Relaxed structures: Im-3m W(110) on I41/amd TaBO4(110)

7 cells of W(110) on 2 of TaBO4(110), with [1-1-3] along [1-1-1]; the film is strained by +0.3% and −2.8% in the plane and +1.1% along its normal. The learned potential PET-MAD placed the film on the substrate, for up to three pairs of terminations. DFT then relaxed up to 6 Å on each side of the interface, with the rest of the substrate held and the rest of the film rigid, and the same atoms of each slab alone.

The interface (B16O64Ta16W42), relaxed in r2SCAN+rVV10:
138
Lattice="5.1734 0 0 0.6449 9.3033 0 0 0 43.2" pbc="T T F"
O 3.895 1.042 6.568
O 4.205 3.603 6.556
O 1.631 5.694 6.568
O 1.941 8.255 6.556
B 4.042 2.325 7.295
B 1.778 6.976 7.295
Ta 2.587 0 7.55
Ta 0.322 4.652 7.55
O 2.8 2.049 8.181
O 5.273 2.61 8.195
O 0.536 6.701 8.181
O 3.008 7.262 8.195
O 1.189 0.375 8.892
O 1.716 4.28 8.899
O 4.098 5.027 8.892
O 4.625 8.931 8.899
Ta 1.455 2.327 9.647
Ta 4.364 6.979 9.647
B 5.173 0.002 9.683
B 2.908 4.653 9.683
O 3.062 3.428 10.449
O 0.797 8.079 10.449
O 5.026 1.224 10.455
O 2.762 5.875 10.455
O 2.436 1.226 11.061
O 0.475 3.426 11.063
O 5.346 5.877 11.061
O 3.384 8.077 11.063
B 2.587 0 11.848
Ta 4.041 2.326 11.848
B 0.322 4.652 11.848
Ta 1.777 6.977 11.848
O 3.762 0.398 12.634
O 4.321 4.253 12.634
O 1.498 5.05 12.634
O 2.056 8.905 12.634
O 0.279 1.927 13.256
O 2.63 2.724 13.256
O 3.188 6.579 13.256
O 5.539 7.376 13.256
Ta 0 0 14.042
B 1.455 2.326 14.042
Ta 2.909 4.652 14.042
B 4.364 6.977 14.042
O 1.611 1.095 14.827
O 1.298 3.557 14.827
O 4.52 5.746 14.827
O 4.207 8.209 14.827
O 4.198 1.095 15.45
O 3.885 3.557 15.45
O 1.933 5.746 15.45
O 1.621 8.209 15.45
Ta 2.587 0 16.235
B 4.041 2.326 16.235
Ta 0.322 4.652 16.235
B 1.777 6.977 16.235
O 2.866 1.927 17.02
O 5.217 2.724 17.02
O 0.602 6.579 17.02
O 2.952 7.376 17.02
O 1.175 0.398 17.643
O 1.734 4.253 17.643
O 4.085 5.05 17.643
O 4.643 8.905 17.643
B 0 0 18.428
Ta 1.455 2.326 18.428
B 2.909 4.652 18.428
Ta 4.364 6.977 18.428
O 5.016 1.229 19.219
O 3.067 3.422 19.219
O 2.747 5.878 19.204
O 0.807 8.076 19.204
O 5.325 5.869 19.837
O 3.402 8.085 19.837
O 2.416 1.242 19.859
O 0.493 3.409 19.859
B 2.591 0.01 20.643
Ta 4.041 2.325 20.639
B 5.491 4.642 20.642
Ta 1.777 6.977 20.588
O 3.741 0.439 21.427
O 4.341 4.212 21.427
O 1.462 5.071 21.435
O 2.091 8.883 21.436
O 3.166 6.561 21.979
O 5.562 7.393 21.979
O 0.274 1.903 22.113
O 2.635 2.748 22.113
B 4.364 6.977 22.701
Ta 2.892 4.678 22.797
Ta 0.661 9.276 22.797
B 1.455 2.325 22.889
O 4.583 5.753 23.448
O 4.144 8.201 23.448
O 1.703 1.124 23.702
O 1.206 3.526 23.702
W 4.599 5.647 25.444
W 4.129 8.306 25.444
W 0.626 0.302 25.46
W 2.923 1.647 25.522
W 5.16 3.002 25.522
W 2.283 4.348 25.46
W 1.777 6.976 25.554
W 4.321 0.994 27.715
W 1.455 2.325 27.703
W 3.761 3.655 27.715
W 0.886 4.973 27.743
W 3.201 6.312 27.709
W 5.527 7.641 27.709
W 2.668 8.98 27.743
W 0.579 0.333 29.972
W 2.889 1.663 29.986
W 5.194 2.986 29.986
W 2.33 4.316 29.972
W 4.636 5.647 29.977
W 1.777 6.976 29.983
W 4.091 8.306 29.977
W 4.319 0.996 32.23
W 1.455 2.325 32.23
W 3.764 3.654 32.23
W 0.9 4.983 32.23
W 3.209 6.312 32.23
W 5.519 7.641 32.23
W 2.655 8.97 32.23
W 0.58 0.33 34.478
W 2.89 1.659 34.478
W 5.199 2.988 34.478
W 2.335 4.317 34.478
W 4.644 5.646 34.478
W 1.78 6.975 34.478
W 4.089 8.304 34.478
W 4.325 0.99 36.655
W 1.461 2.319 36.655
W 3.771 3.648 36.655
W 0.906 4.978 36.655
W 3.216 6.306 36.655
W 5.525 7.635 36.655
W 2.661 8.965 36.655

The strained slab of Im-3m W(110) alone (W42), relaxed in r2SCAN+rVV10:
42
Lattice="5.1734 0 0 0.6449 9.3033 0 0 0 25.6" pbc="T T F"
W 0.578 0.323 7.217
W 2.887 1.652 7.217
W 5.197 2.981 7.217
W 2.332 4.31 7.217
W 4.642 5.639 7.217
W 1.778 6.968 7.217
W 4.087 8.297 7.217
W 4.317 0.989 9.405
W 1.453 2.318 9.405
W 3.762 3.647 9.405
W 0.898 4.976 9.405
W 3.208 6.305 9.405
W 5.517 7.634 9.405
W 2.653 8.963 9.405
W 0.575 0.325 11.682
W 2.884 1.654 11.682
W 5.193 2.983 11.682
W 2.329 4.312 11.682
W 4.638 5.641 11.682
W 1.774 6.97 11.682
W 4.084 8.299 11.682
W 4.316 0.989 13.931
W 1.452 2.318 13.931
W 3.761 3.647 13.931
W 0.897 4.976 13.931
W 3.206 6.306 13.931
W 5.515 7.635 13.931
W 2.651 8.964 13.931
W 0.577 0.323 16.179
W 2.886 1.652 16.179
W 5.196 2.981 16.179
W 2.331 4.311 16.179
W 4.641 5.639 16.179
W 1.777 6.968 16.179
W 4.086 8.298 16.179
W 4.322 0.984 18.355
W 1.458 2.313 18.355
W 3.767 3.642 18.355
W 0.903 4.971 18.355
W 3.212 6.3 18.355
W 5.522 7.629 18.355
W 2.658 8.958 18.355
